Relaxed point defects in AgVCs2TeS3 (Cc)

Each is one defect in a periodic cell, named by the atoms that it adds and removes. Nearby atoms may have rearranged, and its site needn't be the most stable one. Unless it was free, the lattice is the bulk crystal's, which may come from another functional.

One Ag vacancy (Ag7Cs16S24Te8V8), relaxed in r2SCAN+rVV10:
63
Lattice="11.6924 0 1.0056 1.8493 0 -11.9407 0 14.5245 0" pbc="T T T"
Cs 3.111 5.31 -10.544
Cs 6.308 12.652 -10.291
S 2.57 9.91 -10.2
S 3.297 0.055 -9.965
Cs 8.99 5.361 -10.04
S 5.544 2.76 -9.892
Cs 12.108 12.745 -9.764
S 5.999 7.325 -9.705
S 8.433 9.82 -9.734
S 9.147 0.186 -9.535
S 11.426 2.868 -9.356
S 11.889 7.351 -9.224
V 4.395 1.349 -8.712
Ag 4.257 8.815 -8.7
Ag 7.295 1.565 -8.578
V 7.189 8.631 -8.454
V 10.265 1.53 -8.225
Ag 10.095 8.75 -8.182
V 13.043 8.664 -7.949
S 2.47 7.415 -7.593
S 5.589 0.144 -7.355
Te 2.701 2.624 -7.377
S 8.28 7.377 -7.078
S 11.526 0.378 -6.972
Te 5.827 10.276 -7.035
Cs 2.689 12.8 -6.973
Cs 5.482 5.32 -6.762
Te 8.712 2.909 -6.687
Te 11.626 10.235 -6.505
Cs 8.661 12.854 -6.494
Cs 11.451 5.367 -6.275
Cs 2.261 9.237 -4.58
Cs 5.165 1.925 -4.35
S 1.674 4.603 -4.293
Cs 8.102 9.239 -4.086
S 2.239 14.443 -3.99
S 4.589 11.843 -3.909
Cs 11.078 1.904 -3.837
S 5.171 7.196 -3.837
S 7.487 4.576 -3.725
S 8.086 14.446 -3.507
S 10.444 11.851 -3.415
S 11.01 7.193 -3.342
Ag 3.364 5.77 -2.87
V 3.395 13.154 -2.694
V 6.294 5.891 -2.52
Ag 6.3 13.015 -2.505
Ag 9.209 5.767 -2.356
V 9.236 13.157 -2.205
V 12.154 5.883 -2.052
Ag 12.143 13.008 -1.986
S 1.583 7.134 -1.701
S 4.535 14.439 -1.392
S 7.437 7.147 -1.187
Te 1.962 11.662 -1.182
Te 4.832 4.394 -1.043
Cs 1.728 1.822 -0.932
S 10.369 14.44 -0.894
Cs 4.618 9.044 -0.744
Te 7.808 11.657 -0.699
Te 10.718 4.359 -0.586
Cs 7.619 1.918 -0.516
Cs 10.488 9.077 -0.254
